Relaxed structures from a DFT study of gaseous TeF5; name: tellurium pentafluoride

They can include metastable forms and fragments. An ion may have rearranged or come apart. Learned potentials proposed many of the starting structures.

The neutral form of TeF5 (5 F and 1 Te atoms, doublet), relaxed in ωB97X-D3(BJ):
6
pbc="F F F"
Te -0.107 -0.285 0.024
F -1.248 0.023 -1.444
F 0.533 1.418 -0.119
F -1.451 0.321 1.197
F 1.239 -0.888 -1.15
F 1.035 -0.59 1.491

The cation of TeF5 (5 F and 1 Te atoms, charge +1, singlet), relaxed in ωB97X-D3(BJ):
6
pbc="F F F"
Te 0 -0.001 0
F -1.067 0.373 -1.41
F 0.724 1.64 -0.112
F -1.449 -0.265 1.029
F 0.724 -1.369 -0.914
F 1.068 -0.378 1.407

The anion of TeF5 (5 F and 1 Te atoms, charge -1, singlet), relaxed in ωB97X-D3(BJ):
6
pbc="F F F"
Te -0.119 -0.468 0.019
F -1.261 0.03 -1.507
F 0.341 1.347 -0.052
F -1.515 0.197 1.238
F 1.402 -0.64 -1.22
F 1.152 -0.465 1.522
